Relaxed structures from a DFT study of the aqueous equilibrium [VO(O2)(OH)(H2O)2] ⇌ [VO(O2)(OH)2]⁻ + H2O + H⁺; ligand, in any protonation state: peroxide

They can include metastable forms and fragments. Learned potentials proposed many of the starting structures.

A dissolved species (5 H, 6 O and 1 V atoms, singlet), relaxed in B3LYP-D4 in a continuum of water:
12
pbc="F F F"
V 0.212 0.148 0.069
O 1.605 0.397 1.247
O 1.989 -0.326 0.089
O -0.053 1.421 -0.855
O -0.756 1.101 1.742
O -1.106 -1.062 0.39
O 0.32 -0.99 -1.781
H -0.42 1.993 1.932
H -1.711 1.206 1.59
H -1.642 -1.378 -0.356
H 0.944 -0.604 -2.418
H 0.619 -1.906 -1.648

A dissolved species (3 H, 5 O and 1 V atoms, singlet), relaxed in B3LYP-D4 in a continuum of water:
9
pbc="F F F"
V -0.115 -0.457 -0.165
O -0.055 2.024 -0.309
O -0.074 0.969 -1.29
O 1.359 -0.506 0.814
O -0.193 -1.711 -1.113
O -1.549 -0.379 0.872
H -2.258 -1.043 0.802
H 2.011 -1.223 0.723
H 0.875 2.325 -0.335

A dissolved species (5 H, 6 O and 1 V atoms, singlet), relaxed in B3LYP-D4 in a continuum of water:
12
pbc="F F F"
V 0.323 0.158 0.075
O 1.693 0.295 1.296
O 2.078 -0.396 0.121
O 0.122 1.476 -0.8
O -0.644 1.086 1.768
O -1.072 -0.983 0.323
O 0.535 -0.895 -1.815
H -0.275 1.955 2.003
H -1.588 1.24 1.595
H -1.559 -1.322 -0.445
H 0.611 -1.859 -1.714
H -0.225 -0.755 -2.406

A dissolved species (3 H, 5 O and 1 V atoms, singlet), relaxed in B3LYP-D4 in a continuum of water:
9
pbc="F F F"
V 0.297 0.219 -0.342
O 0.733 -1.357 0.45
O -0.212 -1.351 1.537
O 1.316 0.362 -1.532
O -1.364 0.158 -0.948
O 0.492 1.552 0.808
H -0.874 -2.011 1.249
H 1.171 2.238 0.681
H -1.56 0.189 -1.902

A dissolved species (7 H, 7 O and 1 V atoms, singlet), relaxed in B3LYP-D4 in a continuum of water:
15
pbc="F F F"
V 0.663 0.291 -0.009
O 0.587 0.939 -1.768
O 0.281 1.937 -0.822
O 2.193 0.388 0.386
O 0.043 -1.043 1.191
O 0.962 -1.478 -1.19
O 0.034 1.507 1.643
O -1.688 0.028 -0.452
H -0.464 0.933 2.25
H 0.752 -1.349 1.777
H 0.572 -1.442 -2.079
H 0.523 -2.212 -0.727
H -1.904 0.127 -1.392
H -0.565 2.235 1.404
H -1.991 -0.861 -0.212

A dissolved species (5 H, 6 O and 1 V atoms, singlet), relaxed in B3LYP-D4 in a continuum of water:
12
pbc="F F F"
V 0.395 0.299 0.241
O 1.991 -1.191 -1.185
O 2.118 -0.25 -0.108
O -0.237 -1.294 0.751
O 0.06 1.122 -1.32
O 0.763 1.337 1.374
O -1.816 0.856 0.703
H 2.054 -2.052 -0.727
H -0.526 -1.451 1.666
H -0.339 0.582 -2.026
H -2.434 0.285 0.218
H -2.028 1.758 0.412

A dissolved species (7 H, 7 O and 1 V atoms, singlet), relaxed in B3LYP-D4 in a continuum of water:
15
pbc="F F F"
V 0.017 -0.678 -0.732
O -1.445 0.389 -1.25
O -1.057 1.705 -1.69
O 0.809 1.225 0.23
O 1.051 -0.452 -1.956
O -1.112 -0.576 1.361
O 1.452 -1.385 0.674
O -0.639 -2.146 -0.919
H 1.698 -2.317 0.543
H -0.526 -0.658 2.13
H 0.531 1.377 1.147
H 0.344 1.905 -0.298
H -1.585 0.261 1.492
H -1.824 2.239 -1.414
H 2.287 -0.888 0.684

A dissolved species with 12 outer waters (29 H, 18 O and 1 V atoms, singlet), relaxed in B3LYP-D4 in a continuum of water:
48
pbc="F F F"
V -1.585 -0.984 0.538
O -1.235 -1.366 2.293
O -0.743 -2.362 1.422
O -0.535 0.064 -0.107
O -2.498 0.653 1.582
O -3.265 -1.108 -0.157
O -1.166 -2.339 -1.029
H -1.769 1.119 2.05
H -2.852 1.32 0.933
H -3.329 -1.246 -1.125
H -0.174 -2.452 -1.159
H -1.537 -1.995 -1.878
O 1.434 -2.617 -1.371
H 1.589 -2.014 -2.136
H 1.897 -2.173 -0.623
O 1.823 -0.416 3.005
H 2.668 -0.044 3.349
H 1.229 0.351 2.867
O 4.372 0.411 3.774
H 4.817 0.062 2.962
H 4.505 1.37 3.743
O 2.813 -1.082 0.529
H 2.378 -0.891 1.4
H 2.626 -0.287 -0.016
O -0.002 1.663 2.302
H 0.133 1.502 1.351
H 0.225 2.596 2.439
O 5.372 -0.75 1.483
H 4.493 -0.887 1.048
H 5.858 -0.156 0.89
O -3.418 2.428 -0.257
H -2.867 2.22 -1.048
H -3.263 3.364 -0.061
O 1.79 -0.688 -3.357
H 0.948 -0.545 -3.815
H 1.829 0.02 -2.673
O -1.779 1.432 -2.251
H -1.203 1.995 -2.791
H -1.194 1.023 -1.578
O -2.64 -1.104 -2.93
H -2.906 -1.32 -3.836
H -2.372 -0.157 -2.925
O 1.872 0.957 -1.141
H 2.014 1.913 -1.073
H 0.979 0.787 -0.771
O -5.518 0.522 0.096
H -4.794 -0.142 0.092
H -5.023 1.352 -0.041

A dissolved species with 12 outer waters (29 H, 18 O and 1 V atoms, singlet), relaxed in B3LYP-D4 in a continuum of water:
48
pbc="F F F"
V -0.43 -0.603 1.566
O 0.405 -1.007 3.155
O 0.235 -2.154 2.342
O 0.581 -0.017 0.447
O -0.372 1.264 2.56
O -2.174 -0.222 1.518
O -1.008 -2.114 0.14
H 0.56 1.618 2.558
H -0.921 1.957 2.094
H -2.777 -0.416 0.749
H -0.284 -2.771 -0.071
H -1.25 -1.712 -0.737
O 2.74 -2.899 1.284
H 1.938 -2.573 1.748
H 3.021 -2.144 0.731
O -1.444 3.396 -1.283
H -0.913 2.616 -1.587
H -0.966 4.176 -1.604
O -3.911 -0.799 -0.491
H -3.971 -1.74 -0.215
H -3.275 -0.812 -1.238
O -1.721 -0.98 -2.233
H -1.639 -1.517 -3.035
H -1.102 -0.218 -2.34
O -0.05 1.153 -1.949
H 0.138 0.79 -1.052
H 0.844 1.359 -2.295
O 2.969 -0.726 -0.704
H 2.761 -1.374 -1.396
H 2.098 -0.511 -0.297
O 2.702 1.673 -2.093
H 2.972 0.826 -1.666
H 3.41 1.903 -2.714
O 2.118 2.258 2.394
H 2.078 2.644 1.481
H 2.756 1.53 2.331
O -1.824 3.187 1.403
H -1.601 4.042 1.802
H -1.657 3.302 0.432
O 0.863 -3.935 -0.456
H 1.154 -3.854 -1.377
H 1.642 -3.664 0.089
O -3.476 -3.355 0.595
H -3.544 -4.143 0.035
H -2.545 -3.052 0.499
O 1.831 3.384 -0.083
H 2.167 2.806 -0.808
H 0.872 3.426 -0.229

A dissolved species with 12 outer waters (27 H, 17 O and 1 V atoms, singlet), relaxed in B3LYP-D4 in a continuum of water:
45
pbc="F F F"
V -0.587 -0.838 -2.027
O -0.418 1.413 -2.759
O -0.578 0.189 -3.509
O 0.949 -0.761 -1.133
O -0.811 -2.314 -2.553
O -1.944 -0.457 -0.961
H -2.735 -1.095 -0.868
H 1.187 -1.466 -0.455
H 0.556 1.681 -2.963
O 1.379 -2.325 0.931
H 0.47 -2.143 1.295
H 1.473 -3.288 0.882
O -0.422 2.432 1.832
H 0.355 2.087 1.329
H -1.183 2.329 1.214
O -2.533 2.048 0.07
H -3.369 1.938 0.547
H -2.344 1.162 -0.315
O -1.07 -1.508 1.692
H -0.977 -0.826 2.411
H -1.312 -1.008 0.889
O 3.147 -0.397 -2.844
H 3.961 -0.353 -2.319
H 2.439 -0.612 -2.198
O 2.951 -0.406 2.19
H 2.5 -1.189 1.797
H 3.895 -0.551 2.026
O -3.232 -3.181 1.712
H -3.831 -2.966 2.443
H -2.448 -2.588 1.834
O -0.726 0.395 3.584
H -0.64 1.195 2.996
H -1.513 0.56 4.125
O 2.839 3.375 -1.012
H 2.345 4.184 -0.81
H 2.472 2.688 -0.4
O 2.011 2.074 -3.286
H 2.508 1.225 -3.198
H 2.319 2.619 -2.518
O 1.74 1.383 0.476
H 2.251 0.834 1.12
H 1.398 0.725 -0.169
O -3.923 -2.106 -0.685
H -4.768 -1.636 -0.616
H -3.776 -2.524 0.205

A dissolved species with 12 outer waters (27 H, 17 O and 1 V atoms, singlet), relaxed in B3LYP-D4 in a continuum of water:
45
pbc="F F F"
V -1.976 -0.922 0.252
O -1.244 1.547 0.173
O -1.937 0.639 -0.698
O -0.346 -1.399 0.644
O -2.655 -1.961 -0.75
O -2.956 -0.778 1.691
H -2.553 -0.254 2.481
H 0.226 -2.054 0.085
H -0.285 1.529 -0.176
O 1.9 -1.786 4.664
H 1.309 -2.493 4.968
H 2.657 -2.253 4.277
O 0.684 -0.075 2.879
H 0.401 -0.601 2.098
H 1.112 -0.716 3.496
O 2.11 -0.617 -2.011
H 2.998 -0.538 -2.391
H 1.483 -0.682 -2.788
O 1.222 1.59 -0.645
H 1.734 1.68 0.2
H 1.562 0.777 -1.097
O 2.362 1.79 1.808
H 3.275 1.475 1.884
H 1.81 1.1 2.258
O 1.101 -2.887 -0.841
H 1.62 -2.153 -1.253
H 0.454 -3.138 -1.539
O -1.892 0.573 3.624
H -0.935 0.391 3.452
H -2.041 1.49 3.291
O -1.296 1.332 -3.369
H -0.644 2.055 -3.211
H -1.603 1.091 -2.471
O -0.94 -3.111 -2.714
H -1.661 -2.81 -2.123
H -1.288 -3.882 -3.188
O 0.58 3.287 -2.701
H 0.934 2.771 -1.938
H 1.322 3.364 -3.32
O -2.407 2.947 2.31
H -1.858 3.724 2.498
H -2.041 2.573 1.481
O 0.261 -0.87 -3.932
H -0.227 -1.65 -3.588
H -0.333 -0.095 -3.77

A dissolved species with 12 outer waters (31 H, 19 O and 1 V atoms, singlet), relaxed in B3LYP-D4 in a continuum of water:
51
pbc="F F F"
V 0.537 2.04 -0.651
O 0.205 2.404 -2.454
O -0.181 3.47 -1.623
O 2.064 2.417 -0.455
O 0.228 0.876 0.843
O 0.973 0.204 -1.575
O -0.028 3.443 0.85
O -1.885 1.354 -0.883
H 0.001 3.043 1.734
H -0.182 0.034 0.598
H 0.479 0.04 -2.424
H 0.815 -0.621 -1.037
H -2.206 1.777 -1.693
H -0.935 3.865 0.774
H -1.964 0.38 -1.055
O -1.266 -1.502 3.679
H -1.392 -0.547 3.436
H -2.078 -1.946 3.39
O 3.702 -0.458 -0.646
H 2.956 -0.155 -1.196
H 3.341 -0.4 0.275
O 2.531 -0.201 1.835
H 1.742 0.292 1.495
H 2.135 -1.059 2.1
O -1.991 -1.306 -1.406
H -1.222 -1.716 -0.933
H -2.767 -1.853 -1.213
O 4.156 -3.061 -1.271
H 4.018 -2.101 -1.053
H 4.785 -3.068 -2.007
O -2.445 4.54 0.829
H -2.974 3.719 0.981
H -2.721 4.864 -0.042
O -1.412 1.127 2.988
H -0.762 1.083 2.241
H -2.238 1.404 2.538
O 0.893 -2.437 2.318
H 0.104 -2.134 2.842
H 1.113 -3.319 2.652
O 0.352 -2.092 -0.347
H 0.797 -2.811 -0.866
H 0.546 -2.27 0.606
O -0.559 -0.553 -3.656
H -1.235 -0.873 -3.017
H -0.983 0.179 -4.128
O 1.654 -3.988 -1.788
H 1.462 -3.889 -2.733
H 2.592 -3.682 -1.68
O -3.439 2.034 1.243
H -4.358 1.744 1.144
H -2.959 1.71 0.437

A dissolved species with 12 outer waters (31 H, 19 O and 1 V atoms, singlet), relaxed in B3LYP-D4 in a continuum of water:
51
pbc="F F F"
V 1.411 -0.516 -0.245
O 1.248 -0.383 -2.072
O 1.157 0.877 -1.439
O 2.944 -0.66 0.217
O 0.092 -1.216 0.831
O 1.483 -2.548 -0.902
O 1.258 1.14 1.021
O -2.342 -1.755 -0.41
H 1.555 0.922 1.951
H -0.198 -0.743 1.649
H 0.875 -2.748 -1.671
H 1.233 -3.177 -0.184
H -2.213 -1.635 -1.376
H 0.333 1.51 1.11
H -1.447 -1.64 -0.017
O -1.189 2.104 1.452
H -1.226 3.07 1.236
H -1.901 1.681 0.915
O -0.065 -3.066 -3.006
H -0.585 -3.874 -2.882
H -0.731 -2.343 -3.096
O -1.215 4.714 0.661
H -2.004 5.207 0.934
H -1.3 4.611 -0.321
O -3.074 0.819 -0.053
H -2.931 -0.164 -0.115
H -4.03 0.963 0.002
O -1.332 4.278 -2.044
H -1.421 3.3 -2.156
H -2.106 4.656 -2.487
O -1.465 1.52 -2.178
H -0.567 1.34 -1.823
H -2.076 1.348 -1.423
O 3.335 -1.791 2.781
H 3.321 -1.493 1.848
H 4.27 -1.777 3.036
O 4.925 0.195 -1.666
H 5.779 0.05 -1.232
H 4.265 -0.102 -1.009
O 0.549 -3.852 1.336
H -0.236 -4.389 1.151
H 0.225 -2.92 1.35
O 1.895 0.458 3.54
H 2.409 -0.37 3.392
H 0.97 0.17 3.682
O -1.931 -1.055 -3.118
H -2.666 -1.074 -3.749
H -1.762 -0.101 -2.921
O -0.819 -0.01 3.162
H -1.084 0.851 2.768
H -1.617 -0.381 3.568

A dissolved species with 12 outer waters (31 H, 19 O and 1 V atoms, singlet), relaxed in B3LYP-D4 in a continuum of water:
51
pbc="F F F"
V -0.145 0.983 0.77
O -0.179 2.132 -0.728
O 1.103 1.621 -0.477
O 0.067 1.998 1.977
O -2.195 1.459 0.508
O -0.941 -0.477 1.752
O 1.588 -0.131 1.19
O -0.475 -0.657 -0.973
H -2.515 1.182 -0.391
H -2.783 0.969 1.136
H -0.522 -0.595 2.633
H 2.263 -0.17 0.462
H 1.505 -1.051 1.546
H 0.259 -0.676 -1.635
H -0.548 -1.564 -0.614
O -4.627 -1.359 -0.289
H -4.437 -2.291 -0.474
H -4.055 -0.85 -0.914
O -2.916 0.194 -1.763
H -2.022 -0.21 -1.634
H -2.915 0.536 -2.689
O 2.744 3.135 2.017
H 1.847 2.745 2.022
H 3.149 2.827 2.842
O -0.796 -2.869 0.695
H -1.597 -3.405 0.794
H -0.974 -2.001 1.169
O -2.571 1.176 -4.312
H -1.605 1.302 -4.12
H -2.608 0.488 -4.994
O -3.604 -0.293 2.082
H -3.991 -0.76 1.305
H -2.647 -0.547 2.077
O 0.315 -1.118 4.201
H 0.94 -0.426 4.465
H 0.848 -1.746 3.668
O 4.209 2.387 -0.211
H 3.702 2.644 0.598
H 5.141 2.509 0.024
O -0.012 1.628 -3.489
H 0.579 0.85 -3.397
H -0.202 1.865 -2.557
O 3.453 -0.137 -0.774
H 3.81 0.778 -0.612
H 4.2 -0.743 -0.653
O 1.6 -0.568 -2.754
H 1.824 -1.356 -3.272
H 2.354 -0.424 -2.13
O 1.461 -2.679 2.199
H 2.208 -3.279 2.061
H 0.71 -3.028 1.662

A dissolved species with 12 outer waters (31 H, 19 O and 1 V atoms, singlet), relaxed in B3LYP-D4 in a continuum of water:
51
pbc="F F F"
V 0.089 0.722 -0.302
O -0.991 1.59 -1.576
O 0.367 1.613 -1.921
O 0.351 1.877 0.775
O -1.834 0.292 0.354
O 0.491 -0.798 0.803
O 2.127 0.358 -0.697
O -0.191 -1.084 -1.827
H -2.578 0.362 -0.314
H -1.999 -0.552 0.876
H 0.265 -0.613 1.727
H 2.698 1.119 -1.006
H 2.529 -0.016 0.103
H 0.585 -1.182 -2.446
H -0.262 -1.933 -1.366
O -2.439 -1.85 1.766
H -1.858 -2.556 1.42
H -2.025 -1.609 2.635
O -1.114 -1.203 4.072
H -0.595 -0.39 3.881
H -0.473 -1.948 4.005
O 0.467 -3.458 3.641
H 1.424 -3.352 3.749
H 0.324 -3.517 2.666
O -0.158 -3.349 0.96
H 0.219 -3.907 0.264
H 0.155 -2.415 0.782
O 1.844 4.11 -0.233
H 2.224 4.616 0.502
H 1.296 3.419 0.193
O 0.34 1.134 3.535
H 1.278 0.994 3.734
H 0.33 1.471 2.617
O 3.504 2.446 -1.604
H 3.002 3.155 -1.124
H 4.43 2.537 -1.333
O -3.829 0.422 -1.395
H -4.572 -0.129 -1.104
H -3.435 -0.054 -2.17
O 1.858 -1.286 -3.581
H 2.123 -0.346 -3.739
H 2.633 -1.699 -3.17
O -2.441 -0.781 -3.4
H -2.731 -1.663 -3.676
H -1.62 -0.931 -2.872
O -2.668 2.25 2.222
H -2.349 1.579 1.581
H -3.333 1.782 2.748
O 2.266 1.427 -3.953
H 2.876 1.79 -3.277
H 1.396 1.556 -3.527

A dissolved species (2 H, 5 O and 1 V atoms, charge -1, singlet), relaxed in B3LYP-D4 in a continuum of water:
8
pbc="F F F"
V 0.429 0.003 -0.086
O -0.271 1.266 -1.254
O -0.001 1.803 0.069
O 1.999 -0.179 -0.327
O 0.148 -0.33 1.687
O -0.38 -1.39 -0.945
H -0.629 0.083 2.099
H -1.295 -1.256 -1.243

A dissolved species (2 H, 5 O and 1 V atoms, charge -1, singlet), relaxed in B3LYP-D4 in a continuum of water:
8
pbc="F F F"
V 0.274 0.131 -0.048
O -0.441 1.396 -1.216
O -0.149 1.931 0.104
O 1.858 -0.016 -0.186
O -0.242 -0.272 1.657
O -0.4 -1.246 -1.05
H 0.383 -0.809 2.172
H -1.283 -1.117 -1.433

A dissolved species (2 H, 5 O and 1 V atoms, charge -1, singlet), relaxed in B3LYP-D4 in a continuum of water:
8
pbc="F F F"
V -0.087 0.16 0.198
O -0.39 1.993 0.304
O 0.71 1.55 1.144
O -1.112 -0.644 1.117
O 1.483 -0.784 0.136
O -0.7 0.097 -1.529
H 1.395 -1.728 0.348
H -1.298 -0.645 -1.718

A dissolved species (2 H, 5 O and 1 V atoms, charge -1, singlet), relaxed in B3LYP-D4 in a continuum of water:
8
pbc="F F F"
V 0.227 -0.161 -0.725
O -0.313 1.123 1.535
O -0.177 1.444 0.131
O -1.172 -1.319 -0.586
O 1.592 -0.791 -0.098
O 0.432 0.255 -2.285
H 0.536 1.429 1.905
H -1.125 -1.98 0.123

A dissolved species (2 H, 5 O and 1 V atoms, charge -1, singlet), relaxed in B3LYP-D4 in a continuum of water:
8
pbc="F F F"
V 0.487 0.428 -0.436
O -1.614 0.409 1.212
O -1.363 0.409 -0.213
O 0.694 0.612 -2.036
O 1.198 -1.136 0.166
O 1.145 1.669 0.395
H -1.824 -0.528 1.387
H 1.277 -1.862 -0.475

A dissolved species (2 H, 5 O and 1 V atoms, charge -1, singlet), relaxed in B3LYP-D4 in a continuum of water:
8
pbc="F F F"
V -0.323 0.459 -0.618
O 0.462 -1.873 0.404
O -0.757 -1.278 -0.103
O 0.044 1.469 0.853
O -1.673 1.019 -1.332
O 0.929 0.434 -1.661
H 0.98 1.584 1.088
H 0.337 -1.814 1.37

A dissolved species with 12 outer waters (26 H, 17 O and 1 V atoms, charge -1, singlet), relaxed in B3LYP-D4 in a continuum of water:
44
pbc="F F F"
V 1.559 -0.818 -1.122
O 1.988 0.378 -2.471
O 1.308 1.046 -1.384
O 2.943 -1.204 -0.407
O 0.325 -0.766 0.247
O 1.002 -2.22 -2.047
H -0.388 -0.085 0.284
H 0.049 -2.234 -2.392
O -1.164 4.653 -2.278
H -0.838 5.033 -1.449
H -1.171 3.678 -2.118
O -0.572 -3.181 1.152
H -0.475 -3.091 2.125
H -0.213 -2.33 0.803
O -1.57 1.2 0.717
H -0.965 1.664 1.357
H -2.352 0.935 1.223
O -2.787 -3.056 -0.427
H -3.21 -3.926 -0.483
H -2.052 -3.167 0.228
O 3.776 0.38 1.834
H 3.649 -0.239 1.088
H 3.427 1.225 1.474
O 0.319 2.24 2.367
H 1.039 2.495 1.748
H 0.611 1.358 2.691
O -1.206 1.92 -1.892
H -1.525 1.74 -0.978
H -0.269 1.607 -1.842
O 1.247 -0.386 2.797
H 0.933 -0.57 1.877
H 2.201 -0.182 2.667
O 2.464 2.542 0.59
H 2.153 2.061 -0.216
H 2.865 3.364 0.271
O -1.516 -2.353 -2.797
H -1.999 -2.598 -1.972
H -1.861 -1.464 -3.056
O -2.38 0.133 -3.585
H -1.995 0.805 -2.965
H -3.34 0.243 -3.513
O 0.077 -2.652 3.846
H -0.642 -2.355 4.423
H 0.552 -1.826 3.585

A dissolved species with 12 outer waters (26 H, 17 O and 1 V atoms, charge -1, singlet), relaxed in B3LYP-D4 in a continuum of water:
44
pbc="F F F"
V 0.892 0.845 0.102
O 0.908 2.263 -1.098
O 0.688 2.722 0.26
O 2.405 0.376 0.375
O -0.077 0.635 1.632
O 0.173 -0.384 -0.977
H 0.042 -0.245 2.077
H -0.806 -0.333 -1.208
O 2.895 -2.472 0.637
H 2.839 -1.504 0.515
H 1.991 -2.779 0.409
O 4.086 -0.111 -1.907
H 4.141 -1.078 -1.932
H 3.509 0.074 -1.14
O -1.48 2.95 -2.426
H -1.898 3.178 -1.564
H -0.595 2.639 -2.135
O 0.046 -1.846 2.783
H 0.938 -2.116 3.123
H -0.581 -2.002 3.504
O -2.072 3.408 0.266
H -1.105 3.265 0.358
H -2.45 2.539 0.537
O -2.862 0.953 -3.663
H -3.764 1.272 -3.815
H -2.384 1.717 -3.244
O -2.43 -0.495 -1.403
H -2.701 -0.113 -2.273
H -2.554 -1.473 -1.421
O 2.613 -2.521 3.363
H 2.823 -2.573 2.396
H 2.743 -3.421 3.701
O 0.083 -2.883 0.19
H -0.062 -2.63 1.129
H 0.155 -2.012 -0.268
O -2.777 0.82 1.01
H -2.773 0.348 0.147
H -1.846 0.727 1.319
O -2.378 -3.238 -1.09
H -1.537 -3.218 -0.572
H -3.048 -3.565 -0.471
O 3.068 3.912 1.051
H 2.216 3.506 0.774
H 2.927 4.865 0.951
